Relaxed structures from a DFT study of NO adsorbed on bare Mo(110)

They can include metastable forms and reference structures, such as a clean host or a free molecule. Learned potentials proposed many of the starting structures, and made any amorphous part.

A slab (Mo64NO), relaxed in r2SCAN+rVV10 with the first 32 atoms held:
66
Lattice="10.8912 0 0 -3.6304 10.2683 0 0 0 24" pbc="T T F"
Mo 0.908 1.284 5
Mo 3.63 1.284 5
Mo 6.353 1.284 5
Mo 9.076 1.284 5
Mo 0 3.851 5
Mo 2.723 3.851 5
Mo 5.446 3.851 5
Mo 8.168 3.851 5
Mo -0.908 6.418 5
Mo 1.815 6.418 5
Mo 4.538 6.418 5
Mo 7.261 6.418 5
Mo -1.815 8.985 5
Mo 0.908 8.985 5
Mo 3.63 8.985 5
Mo 6.353 8.985 5
Mo 0 0 7.223
Mo 2.723 0 7.223
Mo 5.446 0 7.223
Mo 8.168 0 7.223
Mo -0.908 2.567 7.223
Mo 1.815 2.567 7.223
Mo 4.538 2.567 7.223
Mo 7.261 2.567 7.223
Mo -1.815 5.134 7.223
Mo 0.908 5.134 7.223
Mo 3.63 5.134 7.223
Mo 6.353 5.134 7.223
Mo -2.723 7.701 7.223
Mo 0 7.701 7.223
Mo 2.723 7.701 7.223
Mo 5.446 7.701 7.223
Mo 6.356 1.283 9.448
Mo 2.703 3.833 9.428
Mo 4.538 6.411 9.449
Mo 6.388 9.016 9.406
Mo 0.913 1.29 9.457
Mo 3.636 1.278 9.461
Mo 9.074 1.289 9.456
Mo -0.006 3.854 9.454
Mo 5.435 3.859 9.473
Mo 8.155 3.863 9.454
Mo -0.909 6.416 9.457
Mo 1.823 6.415 9.464
Mo 7.25 6.424 9.473
Mo -1.806 8.985 9.456
Mo 0.921 8.976 9.456
Mo 3.644 8.977 9.467
Mo 0.018 0.005 11.576
Mo 8.167 0.018 11.57
Mo 4.536 2.514 11.566
Mo 1.81 2.57 11.578
Mo 7.226 2.595 11.591
Mo 9.981 2.569 11.578
Mo 0.916 5.118 11.584
Mo 3.578 5.106 11.626
Mo 9.046 5.145 11.591
Mo -2.719 7.707 11.59
Mo 0.027 7.688 11.588
Mo 5.504 7.778 11.6
Mo 1.842 10.236 11.595
Mo -0.914 10.262 11.586
Mo 6.363 5.088 11.692
Mo 2.684 7.691 11.691
N 4.275 6.82 12.827
O 4.794 5.522 13.227

A slab (Mo64NO), relaxed in r2SCAN+rVV10 with the first 32 atoms held:
66
Lattice="10.8912 0 0 -3.6304 10.2683 0 0 0 24" pbc="T T F"
Mo 0.908 1.284 5
Mo 3.63 1.284 5
Mo 6.353 1.284 5
Mo 9.076 1.284 5
Mo 0 3.851 5
Mo 2.723 3.851 5
Mo 5.446 3.851 5
Mo 8.168 3.851 5
Mo -0.908 6.418 5
Mo 1.815 6.418 5
Mo 4.538 6.418 5
Mo 7.261 6.418 5
Mo -1.815 8.985 5
Mo 0.908 8.985 5
Mo 3.63 8.985 5
Mo 6.353 8.985 5
Mo 0 0 7.223
Mo 2.723 0 7.223
Mo 5.446 0 7.223
Mo 8.168 0 7.223
Mo -0.908 2.567 7.223
Mo 1.815 2.567 7.223
Mo 4.538 2.567 7.223
Mo 7.261 2.567 7.223
Mo -1.815 5.134 7.223
Mo 0.908 5.134 7.223
Mo 3.63 5.134 7.223
Mo 6.353 5.134 7.223
Mo -2.723 7.701 7.223
Mo 0 7.701 7.223
Mo 2.723 7.701 7.223
Mo 5.446 7.701 7.223
Mo 0.884 1.266 9.416
Mo 4.547 6.446 9.416
Mo 3.62 1.282 9.453
Mo 6.342 1.291 9.458
Mo 9.071 1.286 9.455
Mo 0.008 3.843 9.466
Mo 2.739 3.839 9.46
Mo 8.17 3.846 9.451
Mo 5.443 3.861 9.453
Mo -0.9 6.412 9.455
Mo 1.825 6.413 9.467
Mo 7.263 6.417 9.459
Mo -1.814 8.983 9.459
Mo 0.913 8.984 9.451
Mo 3.626 8.989 9.455
Mo 6.349 8.988 9.458
Mo -0.001 0.015 11.578
Mo 2.711 0.006 11.571
Mo -0.904 2.57 11.589
Mo 1.797 2.555 11.633
Mo 7.268 2.569 11.592
Mo -1.812 5.131 11.594
Mo 6.344 5.143 11.571
Mo 0.835 5.186 11.605
Mo 3.636 5.156 11.634
Mo 0.004 7.699 11.594
Mo 2.721 7.697 11.589
Mo 5.431 7.698 11.577
Mo 8.162 7.705 11.58
Mo 1.816 10.261 11.591
Mo 4.545 10.263 11.588
Mo 4.625 2.506 11.742
N 3.096 3.587 12.851
O 4.038 2.919 13.623

A slab (Mo64NO), relaxed in r2SCAN+rVV10 with the first 32 atoms held:
66
Lattice="10.8912 0 0 -3.6304 10.2683 0 0 0 24" pbc="T T F"
Mo 0.908 1.284 5
Mo 3.63 1.284 5
Mo 6.353 1.284 5
Mo 9.076 1.284 5
Mo 0 3.851 5
Mo 2.723 3.851 5
Mo 5.446 3.851 5
Mo 8.168 3.851 5
Mo -0.908 6.418 5
Mo 1.815 6.418 5
Mo 4.538 6.418 5
Mo 7.261 6.418 5
Mo -1.815 8.985 5
Mo 0.908 8.985 5
Mo 3.63 8.985 5
Mo 6.353 8.985 5
Mo 0 0 7.223
Mo 2.723 0 7.223
Mo 5.446 0 7.223
Mo 8.168 0 7.223
Mo -0.908 2.567 7.223
Mo 1.815 2.567 7.223
Mo 4.538 2.567 7.223
Mo 7.261 2.567 7.223
Mo -1.815 5.134 7.223
Mo 0.908 5.134 7.223
Mo 3.63 5.134 7.223
Mo 6.353 5.134 7.223
Mo -2.723 7.701 7.223
Mo 0 7.701 7.223
Mo 2.723 7.701 7.223
Mo 5.446 7.701 7.223
Mo 0.872 1.252 9.407
Mo 2.723 3.857 9.45
Mo 4.558 6.435 9.428
Mo 0.905 8.985 9.448
Mo 3.617 1.291 9.467
Mo 6.34 1.292 9.456
Mo 9.067 1.284 9.456
Mo 0.011 3.844 9.473
Mo 5.438 3.853 9.464
Mo 8.17 3.852 9.456
Mo -0.895 6.405 9.454
Mo 1.826 6.409 9.473
Mo 7.267 6.414 9.454
Mo -1.813 8.979 9.456
Mo 3.625 8.99 9.461
Mo 6.348 8.978 9.457
Mo 5.419 0.032 11.594
Mo 8.175 0.006 11.586
Mo 1.757 2.489 11.601
Mo 7.234 2.579 11.588
Mo 9.979 2.561 11.59
Mo -1.785 5.123 11.59
Mo 6.345 5.15 11.584
Mo 3.682 5.162 11.627
Mo -2.72 7.699 11.578
Mo 0.034 7.673 11.59
Mo 5.451 7.698 11.578
Mo 2.725 7.753 11.566
Mo -0.906 10.25 11.57
Mo 7.243 10.263 11.576
Mo 4.576 2.577 11.691
Mo 0.898 5.179 11.692
N 2.986 3.446 12.829
O 2.467 4.744 13.227

A slab (Mo64NO), relaxed in rev-vdW-DF2 with the first 32 atoms held:
66
Lattice="10.9054 0 0 -3.6351 10.2817 0 0 0 24.0312" pbc="T T F"
Mo 0.909 1.286 5.007
Mo 3.635 1.286 5.007
Mo 6.361 1.286 5.007
Mo 9.088 1.286 5.007
Mo 0 3.856 5.007
Mo 2.727 3.856 5.007
Mo 5.453 3.856 5.007
Mo 8.179 3.856 5.007
Mo -0.909 6.426 5.007
Mo 1.817 6.426 5.007
Mo 4.544 6.426 5.007
Mo 7.27 6.426 5.007
Mo -1.817 8.997 5.007
Mo 0.909 8.997 5.007
Mo 3.635 8.997 5.007
Mo 6.361 8.997 5.007
Mo 0 0 7.232
Mo 2.727 0 7.232
Mo 5.453 0 7.232
Mo 8.179 0 7.232
Mo -0.909 2.57 7.232
Mo 1.817 2.57 7.232
Mo 4.544 2.57 7.232
Mo 7.27 2.57 7.232
Mo -1.817 5.141 7.232
Mo 0.909 5.141 7.232
Mo 3.635 5.141 7.232
Mo 6.361 5.141 7.232
Mo -2.727 7.711 7.232
Mo 0 7.711 7.232
Mo 2.727 7.711 7.232
Mo 5.453 7.711 7.232
Mo 2.706 3.838 9.437
Mo 6.398 9.029 9.415
Mo 0.914 1.292 9.468
Mo 3.641 1.279 9.47
Mo 6.363 1.284 9.459
Mo 9.084 1.29 9.467
Mo -0.007 3.859 9.465
Mo 5.441 3.865 9.484
Mo 8.165 3.869 9.466
Mo -0.91 6.425 9.466
Mo 1.825 6.422 9.475
Mo 4.544 6.419 9.461
Mo 7.259 6.433 9.484
Mo -1.808 8.995 9.466
Mo 0.923 8.987 9.466
Mo 3.649 8.988 9.48
Mo 0.018 0.005 11.588
Mo 8.178 0.021 11.585
Mo 4.539 2.517 11.578
Mo 1.813 2.572 11.591
Mo 7.238 2.596 11.605
Mo 9.991 2.574 11.591
Mo 0.915 5.122 11.599
Mo 3.579 5.111 11.638
Mo 9.057 5.151 11.605
Mo -2.717 7.718 11.604
Mo 0.024 7.699 11.602
Mo 5.516 7.79 11.61
Mo 1.843 10.25 11.609
Mo -0.912 10.275 11.598
Mo 6.367 5.097 11.706
Mo 2.688 7.701 11.705
N 4.275 6.846 12.845
O 4.791 5.528 13.25

A slab (Mo64NO), relaxed in vdW-DF2 with the first 32 atoms held:
66
Lattice="11.1831 0 0 -3.7277 10.5435 0 0 0 24.6432" pbc="T T F"
Mo 0.932 1.318 5.134
Mo 3.727 1.318 5.134
Mo 6.523 1.318 5.134
Mo 9.319 1.318 5.134
Mo 0 3.954 5.134
Mo 2.796 3.954 5.134
Mo 5.592 3.954 5.134
Mo 8.387 3.954 5.134
Mo -0.932 6.59 5.134
Mo 1.864 6.59 5.134
Mo 4.66 6.59 5.134
Mo 7.456 6.59 5.134
Mo -1.864 9.226 5.134
Mo 0.932 9.226 5.134
Mo 3.727 9.226 5.134
Mo 6.523 9.226 5.134
Mo 0 0 7.417
Mo 2.796 0 7.417
Mo 5.592 0 7.417
Mo 8.387 0 7.417
Mo -0.932 2.636 7.417
Mo 1.864 2.636 7.417
Mo 4.66 2.636 7.417
Mo 7.456 2.636 7.417
Mo -1.864 5.272 7.417
Mo 0.932 5.272 7.417
Mo 3.727 5.272 7.417
Mo 6.523 5.272 7.417
Mo -2.796 7.907 7.417
Mo 0 7.907 7.417
Mo 2.796 7.907 7.417
Mo 5.592 7.907 7.417
Mo 0.937 1.316 9.712
Mo 3.728 1.304 9.684
Mo 6.51 1.318 9.715
Mo 9.325 1.311 9.701
Mo 2.808 3.933 9.697
Mo 0.007 3.957 9.713
Mo 5.58 3.951 9.728
Mo 8.396 3.955 9.707
Mo -0.932 6.591 9.709
Mo 1.854 6.589 9.713
Mo 4.666 6.581 9.729
Mo 7.459 6.59 9.714
Mo -1.865 9.221 9.71
Mo 0.925 9.231 9.694
Mo 3.736 9.222 9.72
Mo 6.545 9.225 9.681
Mo 2.817 0.006 11.901
Mo 5.565 0.062 11.901
Mo -0.906 2.622 11.9
Mo 1.895 2.633 11.879
Mo 7.583 2.555 11.887
Mo 0.941 5.266 11.876
Mo 9.302 5.266 11.916
Mo -0.032 7.92 11.91
Mo 8.38 7.883 11.909
Mo 2.672 7.994 11.944
Mo -3.715 10.51 11.887
Mo 4.683 10.533 11.877
Mo 4.652 2.65 11.987
Mo 6.641 5.162 11.964
Mo 3.684 5.349 12.024
Mo 5.582 7.876 11.984
N 4.102 7.063 13.037
O 5.151 4.289 13.129

A slab (Mo64NO), relaxed in RPBE with the first 32 atoms held:
66
Lattice="10.9969 0 0 -3.6656 10.3679 0 0 0 24.2328" pbc="T T F"
Mo 0.917 1.297 5.049
Mo 3.665 1.297 5.049
Mo 6.415 1.297 5.049
Mo 9.164 1.297 5.049
Mo 0 3.888 5.049
Mo 2.749 3.888 5.049
Mo 5.499 3.888 5.049
Mo 8.247 3.888 5.049
Mo -0.917 6.48 5.049
Mo 1.833 6.48 5.049
Mo 4.582 6.48 5.049
Mo 7.331 6.48 5.049
Mo -1.833 9.072 5.049
Mo 0.917 9.072 5.049
Mo 3.665 9.072 5.049
Mo 6.415 9.072 5.049
Mo 0 0 7.293
Mo 2.749 0 7.293
Mo 5.499 0 7.293
Mo 8.247 0 7.293
Mo -0.917 2.592 7.293
Mo 1.833 2.592 7.293
Mo 4.582 2.592 7.293
Mo 7.331 2.592 7.293
Mo -1.833 5.184 7.293
Mo 0.917 5.184 7.293
Mo 3.665 5.184 7.293
Mo 6.415 5.184 7.293
Mo -2.749 7.776 7.293
Mo 0 7.776 7.293
Mo 2.749 7.776 7.293
Mo 5.499 7.776 7.293
Mo 6.417 1.295 9.542
Mo 9.161 1.302 9.55
Mo -0.006 3.892 9.548
Mo 2.73 3.87 9.519
Mo -0.918 6.478 9.55
Mo 4.581 6.474 9.543
Mo -1.823 9.071 9.549
Mo 6.452 9.105 9.496
Mo 0.922 1.303 9.55
Mo 3.672 1.289 9.553
Mo 5.486 3.897 9.568
Mo 8.232 3.903 9.55
Mo 1.841 6.475 9.558
Mo 7.32 6.488 9.567
Mo 0.932 9.061 9.55
Mo 3.68 9.064 9.562
Mo 0.017 0.003 11.68
Mo 8.247 0.018 11.677
Mo 4.576 2.539 11.671
Mo 1.83 2.595 11.684
Mo 7.298 2.617 11.699
Mo 10.076 2.596 11.684
Mo 0.929 5.167 11.691
Mo 3.62 5.163 11.741
Mo 9.13 5.194 11.698
Mo -2.747 7.781 11.698
Mo 0.027 7.764 11.695
Mo 5.553 7.846 11.711
Mo 1.859 10.334 11.702
Mo -0.922 10.359 11.691
Mo 6.42 5.135 11.803
Mo 2.714 7.761 11.801
N 4.311 6.905 12.966
O 4.811 5.58 13.382
